Relaxed structures from a DFT study of gaseous Hf(SMe)4; name: tetrakis(methanethiolato)hafnium

They can include metastable forms and fragments. An ion may have rearranged or come apart. Learned potentials proposed many of the starting structures.

The neutral form of Hf(SMe)4 (4 C, 12 H, 1 Hf and 4 S atoms, singlet), relaxed in ωB97X-D3(BJ):
21
pbc="F F F"
Hf -0.002 -0.003 -0.005
C 2.597 0.607 -1.342
S 0.965 0.49 -2.152
H 3.301 -0.057 -1.862
H 2.586 0.297 -0.281
H 2.958 1.642 -1.381
C -0.113 -1.897 2.307
S 0.962 -2.039 0.837
H -0.851 -2.709 2.306
H 0.51 -1.956 3.209
H -0.666 -0.942 2.357
C -2.088 -1.638 -1.385
S -2.383 -0.233 -0.256
H -2.439 -2.568 -0.92
H -2.628 -1.46 -2.324
H -1.023 -1.777 -1.647
C -0.396 2.93 0.423
S 0.45 1.772 1.554
H -0.893 2.431 -0.429
H -1.176 3.466 0.98
H 0.33 3.644 0.012

The cation of Hf(SMe)4 (4 C, 12 H, 1 Hf and 4 S atoms, charge +1, doublet), relaxed in ωB97X-D3(BJ):
21
pbc="F F F"
Hf 0.137 0.584 -0.386
C 2.593 0.871 -1.517
S 1.077 0.823 -2.529
H 3.286 0.102 -1.879
H 2.449 0.635 -0.43
H 3.054 1.865 -1.556
C 0.238 -1.608 2.129
S 0.514 -1.739 0.344
H -0.592 -0.926 2.358
H -0.004 -2.609 2.507
H 1.158 -1.237 2.601
C -1.923 -1.539 -2.053
S -2.023 -0.638 -0.484
H -2.192 -2.585 -1.857
H -2.662 -1.093 -2.733
H -0.925 -1.484 -2.504
C -0.948 2.115 1.626
S 0.838 2.09 1.306
H -1.568 1.535 0.891
H -1.184 1.695 2.612
H -1.324 3.143 1.553

The anion of Hf(SMe)4 (4 C, 12 H, 1 Hf and 4 S atoms, charge -1, doublet), relaxed in ωB97X-D3(BJ):
21
pbc="F F F"
Hf 0.068 -0.215 0.068
C 2.924 0.672 -1.416
S 1.293 0.129 -2.039
H 3.366 -0.09 -0.757
H 2.831 1.612 -0.853
H 3.603 0.83 -2.269
C 0.471 -3.221 -0.221
S 1.022 -2.187 1.18
H 1.334 -3.705 -0.7
H -0.24 -3.985 0.126
H -0.044 -2.633 -1.004
C -2.863 -0.429 1.649
S -2.365 -0.557 -0.105
H -3.954 -0.559 1.725
H -2.377 -1.209 2.254
H -2.592 0.556 2.059
C -0.557 3.08 -0.031
S 0.256 1.973 1.172
H -0.014 3.073 -0.989
H -1.593 2.758 -0.214
H -0.568 4.106 0.367

The neutral form of Hf(SMe)3 (3 C, 9 H, 1 Hf and 3 S atoms, doublet), relaxed in ωB97X-D3(BJ):
16
pbc="F F F"
Hf 0.102 0.164 0.036
C -1.258 1.513 2.22
S 0.483 0.986 2.268
H -1.729 1.394 1.22
H -1.857 0.932 2.933
H -1.324 2.583 2.458
C -1.693 -1.276 -2.196
S -2.145 -0.389 -0.669
H -0.605 -1.358 -2.336
H -2.109 -2.291 -2.154
H -2.116 -0.745 -3.06
C 2.921 -0.315 -0.043
S 1.911 -0.052 -1.537
H 2.328 -0.41 0.894
H 3.617 0.521 0.104
H 3.477 -1.256 -0.138

The cation of Hf(SMe)3 (3 C, 9 H, 1 Hf and 3 S atoms, charge +1, singlet), relaxed in ωB97X-D3(BJ):
16
pbc="F F F"
Hf 0.411 -0.774 -0.074
C 0.827 0.388 2.24
S 0.831 -1.432 2.14
H 0.362 0.932 1.355
H 0.188 0.709 3.073
H 1.838 0.804 2.343
C -2.194 -0.973 -0.32
S -1.119 -2.15 -1.203
H -1.683 -0.032 0.069
H -2.939 -0.563 -1.013
H -2.683 -1.425 0.553
C 1.161 0.969 -1.884
S 2.349 -0.286 -1.305
H 0.245 1.124 -1.226
H 0.772 0.748 -2.886
H 1.633 1.961 -1.862

The anion of Hf(SMe)3 (3 C, 9 H, 1 Hf and 3 S atoms, charge -1, singlet), relaxed in ωB97X-D3(BJ):
16
pbc="F F F"
Hf 0.471 1.038 -0.343
C -0.949 -1.903 -1.106
S -1.5 -0.489 -0.101
H -1.748 -2.19 -1.805
H -0.053 -1.654 -1.694
H -0.723 -2.765 -0.46
C -1.396 2.776 0.869
S -0.408 3.308 -0.565
H -1.374 3.532 1.666
H -2.433 2.569 0.571
H -0.985 1.855 1.354
C 2.201 -1.292 0.424
S 2.48 -0.202 -1.019
H 2.003 -2.317 0.078
H 3.077 -1.292 1.086
H 1.339 -0.973 1.043
